Relaxed structures: AgAlGeSe4

In AgAlGeSe4, every Ag atom was replaced by Na or Au. Each began in the structure of AgAlGeSe4, and the atoms and the lattice relaxed within its symmetry.

AgAlGeSe4 (I-4), relaxed in WC (Quantum ESPRESSO):
{"group": "I-4", "cell": {"a": 5.707, "c": 10.461}, "sites": [["Ag", "2a", 0, 0, 0], ["Al", "2d", 0, 0.5, 0.75], ["Ge", "2b", 0, 0, 0.5], ["Se", "8g", 0.2201, 0.2469, 0.3597]]}

AgAlGeSe4 (I-4), relaxed in mBEEF (VASP):
{"group": "I-4", "cell": {"a": 5.904, "c": 10.505}, "sites": [["Ag", "2a", 0, 0, 0], ["Al", "2d", 0, 0.5, 0.75], ["Ge", "2b", 0, 0, 0.5], ["Se", "8g", 0.226, 0.7689, 0.6352]]}

AgAlGeSe4 (I-4), relaxed in HSEsol (VASP):
{"group": "I-4", "cell": {"a": 5.742, "c": 10.365}, "sites": [["Ag", "2a", 0, 0, 0], ["Al", "2d", 0, 0.5, 0.75], ["Ge", "2b", 0, 0, 0.5], ["Se", "8g", 0.2227, 0.2379, 0.3616]]}

AgAlGeSe4 (I-4), relaxed in LDA (SIESTA):
{"group": "I-4", "cell": {"a": 5.66, "c": 10.455}, "sites": [["Ag", "2a", 0, 0, 0], ["Al", "2d", 0, 0.5, 0.75], ["Ge", "2b", 0, 0, 0.5], ["Se", "8g", 0.2179, 0.2527, 0.3574]]}

NaAlGeSe4 (I-4), relaxed in WC (Quantum ESPRESSO):
{"group": "I-4", "cell": {"a": 6.459, "c": 8.873}, "sites": [["Al", "2d", 0, 0.5, 0.75], ["Ge", "2b", 0, 0, 0.5], ["Na", "2a", 0, 0, 0], ["Se", "8g", 0.2072, 0.7772, 0.6499]]}

NaAlGeSe4 (I-4), relaxed in r2SCAN (VASP):
{"group": "I-4", "cell": {"a": 6.455, "c": 9.12}, "sites": [["Al", "2d", 0, 0.5, 0.75], ["Ge", "2b", 0, 0, 0.5], ["Na", "2a", 0, 0, 0], ["Se", "8g", 0.2031, 0.7731, 0.6446]]}

NaAlGeSe4 (I-4), relaxed in mBEEF (VASP) (doubtful: it relaxed to a cell whose proportions differ from the given one's by over 8%):
{"group": "I-4", "cell": {"a": 6.356, "c": 9.621}, "sites": [["Al", "2d", 0, 0.5, 0.75], ["Ge", "2b", 0, 0, 0.5], ["Na", "2a", 0, 0, 0], ["Se", "8g", 0.2019, 0.7698, 0.6399]]}

NaAlGeSe4 (I-4), relaxed in HSE06 (VASP):
{"group": "I-4", "cell": {"a": 6.45, "c": 9.237}, "sites": [["Al", "2d", 0, 0.5, 0.75], ["Ge", "2b", 0, 0, 0.5], ["Na", "2a", 0, 0, 0], ["Se", "8g", 0.2008, 0.7729, 0.6436]]}

NaAlGeSe4 (I-4), relaxed in HSEsol (VASP):
{"group": "I-4", "cell": {"a": 6.414, "c": 8.933}, "sites": [["Al", "2d", 0, 0.5, 0.75], ["Ge", "2b", 0, 0, 0.5], ["Na", "2a", 0, 0, 0], ["Se", "8g", 0.2041, 0.7757, 0.6466]]}

AuAlGeSe4 (I-4), relaxed in PBEsol (VASP):
{"group": "I-4", "cell": {"a": 5.641, "c": 10.585}, "sites": [["Al", "2d", 0, 0.5, 0.75], ["Au", "2a", 0, 0, 0], ["Ge", "2b", 0, 0, 0.5], ["Se", "8g", 0.2204, 0.252, 0.3607]]}

AuAlGeSe4 (I-4), relaxed in WC (Quantum ESPRESSO):
{"group": "I-4", "cell": {"a": 5.642, "c": 10.578}, "sites": [["Al", "2d", 0, 0.5, 0.75], ["Au", "2a", 0, 0, 0], ["Ge", "2b", 0, 0, 0.5], ["Se", "8g", 0.2197, 0.2523, 0.3602]]}

AuAlGeSe4 (I-4), relaxed in r2SCAN (VASP):
{"group": "I-4", "cell": {"a": 5.735, "c": 10.612}, "sites": [["Al", "2d", 0, 0.5, 0.75], ["Au", "2a", 0, 0, 0], ["Ge", "2b", 0, 0, 0.5], ["Se", "8g", 0.2256, 0.2411, 0.363]]}

AuAlGeSe4 (I-4), relaxed in mBEEF (VASP):
{"group": "I-4", "cell": {"a": 5.752, "c": 10.724}, "sites": [["Al", "2d", 0, 0.5, 0.75], ["Au", "2a", 0, 0, 0], ["Ge", "2b", 0, 0, 0.5], ["Se", "8g", 0.2327, 0.2375, 0.3665]]}

AuAlGeSe4 (I-4), relaxed in HSEsol (VASP):
{"group": "I-4", "cell": {"a": 5.64, "c": 10.532}, "sites": [["Al", "2d", 0, 0.5, 0.75], ["Au", "2a", 0, 0, 0], ["Ge", "2b", 0, 0, 0.5], ["Se", "8g", 0.2218, 0.2451, 0.3623]]}

AuAlGeSe4 (I-4), relaxed in LDA (SIESTA):
{"group": "I-4", "cell": {"a": 5.62, "c": 10.536}, "sites": [["Al", "2d", 0, 0.5, 0.75], ["Au", "2a", 0, 0, 0], ["Ge", "2b", 0, 0, 0.5], ["Se", "8g", 0.2165, 0.2562, 0.3573]]}

NaAlGeSe4 (I-4), held on the lattice of AgAlGeSe4, relaxed in PBEsol (VASP):
{"group": "I-4", "cell": {"a": 5.71, "c": 10.466}, "sites": [["Al", "2d", 0, 0.5, 0.75], ["Ge", "2b", 0, 0, 0.5], ["Na", "2a", 0, 0, 0], ["Se", "8g", 0.21, 0.238, 0.3544]]}

NaAlGeSe4 (I-4), held on the lattice of AgAlGeSe4, relaxed in WC (Quantum ESPRESSO):
{"group": "I-4", "cell": {"a": 5.707, "c": 10.461}, "sites": [["Al", "2d", 0, 0.5, 0.75], ["Ge", "2b", 0, 0, 0.5], ["Na", "2a", 0, 0, 0], ["Se", "8g", 0.2094, 0.2386, 0.354]]}

NaAlGeSe4 (I-4), held on the lattice of AgAlGeSe4, relaxed in r2SCAN (VASP):
{"group": "I-4", "cell": {"a": 5.847, "c": 10.407}, "sites": [["Al", "2d", 0, 0.5, 0.75], ["Ge", "2b", 0, 0, 0.5], ["Na", "2a", 0, 0, 0], ["Se", "8g", 0.2186, 0.2266, 0.3582]]}

NaAlGeSe4 (I-4), held on the lattice of AgAlGeSe4, relaxed in mBEEF (VASP):
{"group": "I-4", "cell": {"a": 5.904, "c": 10.505}, "sites": [["Al", "2d", 0, 0.5, 0.75], ["Ge", "2b", 0, 0, 0.5], ["Na", "2a", 0, 0, 0], ["Se", "8g", 0.2193, 0.7762, 0.6391]]}

NaAlGeSe4 (I-4), held on the lattice of AgAlGeSe4, relaxed in HSE06 (VASP):
{"group": "I-4", "cell": {"a": 5.872, "c": 10.404}, "sites": [["Al", "2d", 0, 0.5, 0.75], ["Ge", "2b", 0, 0, 0.5], ["Na", "2a", 0, 0, 0], ["Se", "8g", 0.2189, 0.2237, 0.3585]]}

NaAlGeSe4 (I-4), held on the lattice of AgAlGeSe4, relaxed in HSEsol (VASP):
{"group": "I-4", "cell": {"a": 5.744, "c": 10.36}, "sites": [["Al", "2d", 0, 0.5, 0.75], ["Ge", "2b", 0, 0, 0.5], ["Na", "2a", 0, 0, 0], ["Se", "8g", 0.214, 0.2309, 0.3568]]}
